Relaxed structures: P63/mcm Zr5Ge3(10-10) on F-43m CdTe(110)

2 cells of Zr5Ge3(10-10) on 3 of CdTe(110), with [1-210] along [1-1-2]; the film is strained by +1.0% and −0.8% in the plane and +0.2% along its normal. The learned potential PET-MAD placed the film on the substrate, for up to three pairs of terminations. DFT then relaxed up to 6 Å on each side of the interface, with the rest of the substrate held and the rest of the film rigid, and the same atoms of each slab alone.

The interface (30 Cd, 24 Ge, 30 Te and 40 Zr atoms), relaxed in r2SCAN+rVV10:
124
Lattice="4.6152 6.5269 0 -9.2304 6.5269 0 0 0 50.4" pbc="T T F"
Te -4.618 5.041 7.511
Te -0.002 5.041 7.511
Te -4.618 11.568 7.511
Cd -2.311 3.733 8.317
Cd 2.304 3.733 8.317
Cd -2.311 10.26 8.317
Cd -4.616 6.459 9.931
Cd -0.001 6.459 9.931
Cd -4.616 12.986 9.931
Te -6.926 8.105 10.059
Te -2.31 8.105 10.059
Te 2.305 8.106 10.059
Cd -2.308 3.264 12.322
Cd 2.308 3.264 12.322
Te -4.615 4.895 12.322
Te 0 4.895 12.322
Cd -2.308 9.79 12.322
Te -4.615 11.422 12.322
Cd 0 0 14.629
Te -2.308 1.632 14.629
Cd -4.615 6.527 14.629
Cd 0 6.527 14.629
Te -6.923 8.159 14.629
Te -2.308 8.159 14.629
Cd -2.308 3.264 16.937
Cd 2.308 3.264 16.937
Te -4.615 4.895 16.937
Te 0 4.895 16.937
Cd -2.308 9.79 16.937
Te -4.615 11.422 16.937
Cd 0 0 19.244
Te -2.308 1.632 19.244
Cd -4.615 6.527 19.244
Cd 0 6.527 19.244
Te -6.923 8.159 19.244
Te -2.308 8.159 19.244
Cd -2.308 3.264 21.552
Cd 2.308 3.263 21.552
Te -4.615 4.895 21.552
Te 0 4.895 21.552
Cd -2.308 9.79 21.552
Te -4.615 11.422 21.552
Cd 0 0 23.86
Te -2.308 1.632 23.86
Cd -4.615 6.527 23.86
Cd 0 6.527 23.86
Te -6.923 8.159 23.86
Te -2.308 8.159 23.86
Cd -2.285 3.309 26.101
Te 0.08 4.824 26.058
Cd -2.21 9.828 26.127
Te -4.566 4.938 26.172
Cd -6.802 9.75 26.161
Te -4.573 11.486 26.205
Te -2.813 8.443 28.478
Cd 3.281 5.66 28.595
Cd 0.048 6.07 28.559
Te -7.238 8.376 28.725
Te -1.858 2.194 28.755
Cd -4.566 5.865 28.851
Zr -1.774 6.895 30.787
Zr 1.758 6.927 30.817
Zr -6.375 10.16 30.825
Zr -2.739 10.17 30.806
Zr 0.051 2.032 31.11
Zr -2.287 3.69 31.193
Zr -6.818 6.884 31.157
Zr -4.576 5.238 31.602
Ge -4.761 12.257 31.614
Ge 0.278 4.789 31.651
Ge -4.36 8.109 31.721
Ge -0.197 8.974 31.666
Ge -1.972 1.585 33.215
Ge -7.151 8.962 33.223
Ge -6.696 4.857 33.288
Ge -2.468 5.723 33.283
Zr 2.371 5.284 33.593
Zr 0.063 6.895 33.619
Zr -2.259 8.55 33.623
Zr -4.586 10.178 33.64
Zr -3.972 3.618 34.222
Zr -0.506 3.647 34.199
Zr -8.639 6.908 34.185
Zr -5.147 6.919 34.234
Ge 0.692 5.365 35.957
Zr -2.245 6.108 35.957
Zr 2.35 7.711 35.957
Ge -0.589 8.451 35.957
Ge -3.923 8.629 35.957
Zr -6.86 9.371 35.957
Zr -2.265 10.974 35.957
Ge -5.205 11.715 35.957
Zr -3.998 3.631 37.735
Zr -0.515 3.66 37.737
Zr -8.613 6.895 37.735
Zr -5.13 6.923 37.737
Zr 2.361 5.278 38.283
Zr 0.053 6.909 38.284
Zr -2.255 8.542 38.283
Zr -4.563 10.172 38.284
Ge -2.001 1.554 38.675
Ge -6.617 4.817 38.675
Ge -2.508 5.733 38.674
Ge -7.123 8.997 38.674
Ge 0.31 4.822 40.245
Ge -4.305 8.086 40.245
Ge -0.205 8.99 40.245
Ge -4.82 12.254 40.245
Zr 0.052 2.011 40.586
Zr -2.255 3.644 40.588
Zr -4.563 5.275 40.586
Zr -6.871 6.907 40.588
Zr -1.676 6.913 41.193
Zr 1.778 6.902 41.191
Zr -6.291 10.176 41.193
Zr -2.837 10.165 41.191
Ge -1.655 2.045 42.914
Zr -0.057 4.307 42.876
Ge -2.853 5.241 42.919
Ge -6.27 5.309 42.914
Zr -4.673 7.57 42.876
Ge -7.468 8.505 42.919
Zr 0.155 9.509 42.875
Zr -4.46 12.773 42.875

The strained slab of P63/mcm Zr5Ge3(10-10) alone (24 Ge and 40 Zr atoms), relaxed in r2SCAN+rVV10:
64
Lattice="4.6152 6.5269 0 -9.2304 6.5269 0 0 0 25.6" pbc="T T F"
Zr -1.759 6.768 6.805
Zr 1.873 7.009 6.808
Zr -6.372 10.03 6.805
Zr -2.742 10.272 6.807
Ge 0.32 4.812 7.215
Ge -4.295 8.076 7.219
Ge -0.205 8.965 7.211
Ge -4.82 12.228 7.211
Zr 0.057 1.991 7.28
Zr -2.252 3.624 7.279
Zr -4.557 5.257 7.282
Zr -6.865 6.889 7.282
Ge -1.976 1.564 9.206
Ge -6.593 4.826 9.206
Ge -2.522 5.686 9.205
Ge -7.139 8.951 9.205
Zr 2.366 5.257 9.465
Zr 0.058 6.889 9.466
Zr -2.25 8.52 9.466
Zr -4.557 10.152 9.466
Zr -4.027 3.558 10.021
Zr -0.473 3.691 10.022
Zr -8.643 6.822 10.021
Zr -5.088 6.954 10.022
Ge 0.698 5.345 11.845
Zr -2.239 6.088 11.845
Zr 2.357 7.691 11.845
Ge -0.583 8.431 11.845
Ge -3.917 8.609 11.845
Zr -6.854 9.351 11.845
Zr -2.259 10.954 11.845
Ge -5.198 11.694 11.845
Zr -3.992 3.611 13.623
Zr -0.509 3.64 13.625
Zr -8.607 6.875 13.623
Zr -5.124 6.903 13.625
Zr 2.367 5.258 14.172
Zr 0.059 6.889 14.172
Zr -2.248 8.521 14.172
Zr -4.556 10.152 14.172
Ge -1.995 1.534 14.563
Ge -6.61 4.797 14.563
Ge -2.501 5.713 14.562
Ge -7.117 8.977 14.562
Ge 0.317 4.802 16.133
Ge -4.298 8.065 16.133
Ge -0.198 8.97 16.133
Ge -4.814 12.233 16.133
Zr 0.058 1.991 16.474
Zr -2.249 3.624 16.476
Zr -4.557 5.255 16.474
Zr -6.864 6.887 16.476
Zr -1.669 6.892 17.081
Zr 1.784 6.881 17.079
Zr -2.831 10.145 17.079
Zr -6.285 10.156 17.081
Ge -1.648 2.025 18.802
Zr -0.051 4.287 18.764
Ge -2.847 5.221 18.807
Ge -6.264 5.288 18.802
Zr -4.666 7.55 18.764
Ge -7.462 8.484 18.807
Zr 0.161 9.489 18.763
Zr -4.454 12.753 18.763

The interface (30 Cd, 24 Ge, 30 Te and 40 Zr atoms), relaxed in r2SCAN+rVV10:
124
Lattice="4.6152 6.5269 0 -9.2304 6.5269 0 0 0 48" pbc="T T F"
Te -4.618 5.041 6.788
Te -0.002 5.041 6.788
Te -4.618 11.568 6.788
Cd -2.311 3.733 7.595
Cd 2.304 3.733 7.595
Cd -2.311 10.26 7.595
Cd -4.616 6.459 9.208
Cd -0.001 6.459 9.208
Cd -4.616 12.986 9.208
Te -6.926 8.105 9.336
Te -2.31 8.105 9.336
Te 2.305 8.106 9.336
Cd -2.308 3.264 11.599
Cd 2.308 3.264 11.599
Te -4.615 4.895 11.599
Te 0 4.895 11.599
Cd -2.308 9.79 11.599
Te -4.615 11.422 11.599
Cd 0 0 13.906
Te -2.308 1.632 13.906
Cd -4.615 6.527 13.906
Cd 0 6.527 13.906
Te -6.923 8.159 13.906
Te -2.308 8.159 13.906
Cd -2.308 3.264 16.214
Cd 2.308 3.264 16.214
Te -4.615 4.895 16.214
Te 0 4.895 16.214
Cd -2.308 9.79 16.214
Te -4.615 11.422 16.214
Cd 0 0 18.522
Te -2.308 1.632 18.522
Cd -4.615 6.527 18.522
Cd 0 6.527 18.522
Te -6.923 8.159 18.522
Te -2.308 8.159 18.522
Cd -2.308 3.264 20.829
Cd 2.308 3.263 20.829
Te -4.615 4.895 20.829
Te 0 4.895 20.829
Cd -2.308 9.79 20.829
Te -4.615 11.422 20.829
Cd 0 0 23.137
Te -2.308 1.632 23.137
Cd -4.615 6.527 23.137
Cd 0 6.527 23.137
Te -6.923 8.159 23.137
Te -2.308 8.159 23.137
Cd -2.268 3.322 25.45
Cd 1.999 3.34 25.369
Te -4.861 11.316 25.39
Cd -2.599 9.675 25.529
Te -4.624 4.91 25.585
Te -0.1 5.128 25.652
Te -7.489 7.487 26.817
Cd -4.28 7.514 26.926
Cd -1.267 7.692 26.894
Te 2.288 7.999 27.948
Cd -5.105 12.235 28.082
Te -2.05 10.593 28.595
Zr 0.212 6.368 29.146
Zr 0.374 1.919 29.18
Zr -4.115 4.935 29.172
Ge 1.97 4.07 29.267
Ge -1.427 4.275 29.316
Ge -2.605 7.163 29.31
Ge -6.049 7.374 29.288
Zr -4.529 9.574 29.288
Zr -2.644 2.494 30.931
Zr -7.298 5.735 30.981
Zr 3.151 5.712 31.012
Zr -1.445 8.943 30.966
Zr -6.682 8.982 31.538
Zr 0.27 4.107 31.567
Zr -2.032 5.717 31.63
Zr -4.348 7.328 31.563
Ge -0.012 1.299 31.889
Ge -4.594 4.531 31.902
Ge 0.527 6.916 31.87
Ge -4.108 10.138 31.94
Ge -1.79 3.617 33.487
Ge 2.326 4.534 33.493
Ge -6.409 6.898 33.476
Ge -2.317 7.831 33.49
Zr 2.564 7.354 33.865
Zr 0.261 8.979 33.862
Zr -2.039 10.627 33.858
Zr -4.357 12.256 33.863
Zr 0.826 2.44 34.42
Zr -3.79 5.704 34.42
Zr -0.308 5.734 34.42
Zr -4.923 8.997 34.42
Ge -0.383 0.735 36.2
Zr -2.059 3.259 36.2
Ge -4.998 3.999 36.2
Zr 2.577 4.919 36.2
Zr -6.674 6.522 36.2
Ge 0.898 7.44 36.2
Zr -2.038 8.183 36.2
Ge -3.717 10.704 36.2
Zr 0.816 2.434 37.952
Zr -3.799 5.698 37.952
Zr -0.304 5.744 37.952
Zr -4.92 9.008 37.952
Zr 2.565 7.353 38.561
Zr 0.259 8.984 38.562
Zr -2.05 10.616 38.561
Zr -4.356 12.248 38.562
Ge -1.771 3.667 38.868
Ge 2.287 4.51 38.865
Ge -6.386 6.931 38.868
Ge -2.329 7.774 38.865
Ge 0.007 1.284 40.583
Ge -4.608 4.547 40.583
Ge 0.512 6.893 40.578
Ge -4.103 10.156 40.578
Zr 0.258 4.089 40.855
Zr -2.048 5.725 40.856
Zr -4.357 7.352 40.855
Zr -6.663 8.989 40.856
Zr -2.581 2.519 41.25
Zr 3.093 5.658 41.251
Zr -7.197 5.782 41.25
Zr -1.522 8.922 41.251

The strained slab of P63/mcm Zr5Ge3(10-10) alone (24 Ge and 40 Zr atoms), relaxed in r2SCAN+rVV10:
64
Lattice="4.6152 6.5269 0 -9.2304 6.5269 0 0 0 25.6" pbc="T T F"
Zr 0.332 1.699 6.846
Ge 1.935 3.966 6.766
Ge -1.397 4.148 6.766
Zr -4.283 4.963 6.846
Zr 0.206 6.415 6.846
Ge -2.68 7.229 6.766
Ge -6.013 7.411 6.766
Zr -4.41 9.678 6.846
Zr -2.605 2.44 8.504
Zr -7.22 5.704 8.504
Zr 3.143 5.674 8.504
Zr -1.473 8.937 8.505
Zr 0.269 4.057 9.102
Zr -2.039 5.688 9.101
Zr -4.346 7.32 9.102
Zr -6.654 8.952 9.101
Ge 0.005 1.236 9.476
Ge -4.61 4.499 9.476
Ge 0.533 6.878 9.476
Ge -4.082 10.141 9.476
Ge -1.784 3.6 11.037
Ge 2.322 4.513 11.037
Ge -6.399 6.864 11.037
Ge -2.293 7.776 11.037
Zr 2.576 7.32 11.432
Zr 0.269 8.952 11.433
Zr -2.039 10.584 11.432
Zr -4.346 12.216 11.433
Zr 0.836 2.41 11.978
Zr -3.779 5.673 11.978
Zr -0.298 5.703 11.977
Zr -4.913 8.967 11.977
Ge -0.373 0.705 13.758
Zr -2.048 3.228 13.758
Ge -4.988 3.968 13.758
Zr 2.587 4.889 13.757
Zr -6.663 6.492 13.758
Ge 0.909 7.409 13.757
Zr -2.028 8.152 13.757
Ge -3.707 10.673 13.757
Zr 0.827 2.404 15.509
Zr -3.788 5.667 15.509
Zr -0.294 5.714 15.51
Zr -4.909 8.977 15.51
Zr 2.576 7.322 16.118
Zr 0.269 8.954 16.12
Zr -2.039 10.586 16.118
Zr -4.346 12.217 16.12
Ge -1.761 3.637 16.425
Ge 2.297 4.48 16.423
Ge -6.376 6.9 16.425
Ge -2.318 7.743 16.423
Ge 0.018 1.253 18.14
Ge -4.597 4.517 18.14
Ge 0.522 6.862 18.136
Ge -4.093 10.126 18.136
Zr 0.269 4.058 18.413
Zr -2.038 5.695 18.413
Zr -4.347 7.322 18.413
Zr -6.653 8.958 18.413
Zr -2.571 2.488 18.808
Zr 3.104 5.628 18.808
Zr -7.186 5.751 18.808
Zr -1.511 8.891 18.808

The interface (30 Cd, 24 Ge, 30 Te and 40 Zr atoms), relaxed in r2SCAN+rVV10:
124
Lattice="4.6152 6.5269 0 -9.2304 6.5269 0 0 0 50.4" pbc="T T F"
Te -4.618 5.041 7.483
Te -0.002 5.041 7.483
Te -4.618 11.568 7.483
Cd -2.311 3.733 8.289
Cd 2.304 3.733 8.289
Cd -2.311 10.26 8.289
Cd -4.616 6.459 9.903
Cd -0.001 6.459 9.903
Cd -4.616 12.986 9.903
Te -6.926 8.105 10.031
Te -2.31 8.105 10.031
Te 2.305 8.106 10.031
Cd -2.308 3.264 12.293
Cd 2.308 3.264 12.293
Te -4.615 4.895 12.293
Te 0 4.895 12.293
Cd -2.308 9.79 12.293
Te -4.615 11.422 12.293
Cd 0 0 14.601
Te -2.308 1.632 14.601
Cd -4.615 6.527 14.601
Cd 0 6.527 14.601
Te -6.923 8.159 14.601
Te -2.308 8.159 14.601
Cd -2.308 3.264 16.909
Cd 2.308 3.264 16.909
Te -4.615 4.895 16.909
Te 0 4.895 16.909
Cd -2.308 9.79 16.909
Te -4.615 11.422 16.909
Cd 0 0 19.216
Te -2.308 1.632 19.216
Cd -4.615 6.527 19.216
Cd 0 6.527 19.216
Te -6.923 8.159 19.216
Te -2.308 8.159 19.216
Cd -2.308 3.264 21.524
Cd 2.308 3.263 21.524
Te -4.615 4.895 21.524
Te 0 4.895 21.524
Cd -2.308 9.79 21.524
Te -4.615 11.422 21.524
Cd 0 0 23.831
Te -2.308 1.632 23.831
Cd -4.615 6.527 23.831
Cd 0 6.527 23.831
Te -6.923 8.159 23.831
Te -2.308 8.159 23.831
Te -4.748 4.584 25.84
Cd -2.181 3.4 26.029
Te 0.159 4.945 26.135
Te -4.725 11.345 26.137
Cd -2.546 9.603 26.245
Cd -6.943 9.564 26.273
Cd -4.586 5.833 28.247
Te -6.982 7.585 28.399
Te -2.648 8.051 28.649
Cd 1.336 5.569 28.659
Cd -4.995 12.444 28.736
Te -2.33 3.574 28.955
Ge -0.587 1.513 30.572
Ge -5.283 4.708 30.61
Ge -0.037 7.03 30.591
Ge -4.685 10.38 30.557
Zr -2.656 5.883 30.763
Zr -4.946 7.556 30.76
Zr -7.212 9.2 30.837
Zr -0.345 4.271 30.97
Zr 2.584 5.874 31.332
Zr -2.115 9.138 31.291
Zr -3.281 2.598 31.532
Zr -7.766 5.899 31.459
Ge -3.264 7.474 33.148
Zr -0.287 1.856 33.236
Ge 1.392 4.211 33.2
Ge -2.022 4.371 33.205
Zr -4.906 5.165 33.24
Ge -6.589 7.656 33.182
Zr -4.93 9.983 33.234
Zr -0.358 6.693 33.251
Zr -2.038 9.185 34.936
Zr -3.183 2.692 35.002
Zr 2.572 5.925 34.974
Zr -7.78 5.955 34.991
Zr -0.299 4.308 35.532
Zr -2.607 5.939 35.532
Zr -4.914 7.572 35.532
Zr -7.222 9.203 35.532
Ge -0.558 1.495 35.921
Ge -5.174 4.759 35.921
Ge -0.043 7.121 35.922
Ge -4.659 10.384 35.922
Ge -2.351 3.857 37.482
Ge 1.749 4.758 37.483
Ge -6.966 7.12 37.482
Ge -2.866 8.022 37.483
Zr 2.007 7.572 37.871
Zr -0.301 9.203 37.873
Zr -2.608 10.835 37.871
Zr -4.917 12.466 37.873
Zr 0.266 2.667 38.426
Zr -4.349 5.93 38.426
Zr -0.871 5.95 38.427
Zr -5.486 9.213 38.427
Ge -0.932 0.967 40.217
Zr -2.597 3.507 40.168
Ge -5.547 4.23 40.217
Zr 1.997 5.107 40.17
Zr -7.213 6.77 40.168
Ge 0.332 7.644 40.219
Zr -2.618 8.37 40.17
Ge -4.283 10.907 40.219
Zr 0.271 2.669 42.021
Zr -4.344 5.933 42.021
Zr -0.875 5.948 42.028
Zr -5.491 9.212 42.028
Zr 2.01 7.57 42.526
Zr -0.304 9.2 42.524
Zr -2.606 10.834 42.526
Zr -4.919 12.464 42.524
Ge -2.364 3.839 42.886
Ge 1.758 4.775 42.89
Ge -6.98 7.103 42.886
Ge -2.857 8.039 42.89

The strained slab of P63/mcm Zr5Ge3(10-10) alone (24 Ge and 40 Zr atoms), relaxed in r2SCAN+rVV10:
64
Lattice="4.6152 6.5269 0 -9.2304 6.5269 0 0 0 25.6" pbc="T T F"
Ge -0.524 1.281 6.597
Ge -5.139 4.545 6.597
Ge -0.046 6.853 6.596
Ge -4.661 10.117 6.596
Zr -0.285 4.067 6.992
Zr -2.593 5.699 6.993
Zr -4.9 7.33 6.992
Zr -7.209 8.963 6.993
Zr -3.169 2.436 7.488
Zr -7.784 5.7 7.488
Zr 2.599 5.698 7.486
Zr -2.016 8.962 7.486
Zr -0.272 1.639 9.328
Ge 1.401 4.007 9.289
Ge -1.972 4.129 9.289
Zr -4.887 4.902 9.328
Zr -0.299 6.498 9.327
Ge -3.214 7.271 9.289
Ge -6.588 7.393 9.289
Zr -4.914 9.762 9.327
Zr -3.16 2.452 11.091
Zr -7.775 5.715 11.091
Zr 2.587 5.685 11.092
Zr -2.028 8.948 11.092
Zr -0.285 4.069 11.629
Zr -2.593 5.7 11.63
Zr -4.9 7.333 11.629
Zr -7.209 8.963 11.63
Ge -0.544 1.256 12.019
Ge -5.16 4.519 12.019
Ge -0.029 6.882 12.02
Ge -4.645 10.145 12.02
Ge -2.337 3.617 13.58
Ge 1.763 4.519 13.581
Ge -6.952 6.881 13.58
Ge -2.852 7.782 13.581
Zr 2.021 7.332 13.969
Zr -0.287 8.964 13.971
Zr -2.594 10.596 13.969
Zr -4.903 12.227 13.971
Zr 0.28 2.428 14.524
Zr -4.335 5.691 14.524
Zr -0.857 5.711 14.525
Zr -5.472 8.974 14.525
Ge -0.918 0.727 16.315
Zr -2.583 3.267 16.266
Ge -5.533 3.991 16.315
Zr 2.011 4.867 16.268
Zr -7.199 6.531 16.266
Ge 0.346 7.404 16.317
Zr -2.604 8.131 16.268
Ge -4.269 10.668 16.317
Zr 0.285 2.43 18.119
Zr -4.33 5.694 18.119
Zr -0.862 5.709 18.126
Zr -5.477 8.973 18.126
Zr 2.024 7.331 18.624
Zr -0.29 8.961 18.622
Zr -2.592 10.594 18.624
Zr -4.905 12.225 18.622
Ge -2.35 3.6 18.984
Ge 1.772 4.536 18.988
Ge -6.966 6.863 18.984
Ge -2.843 7.799 18.988
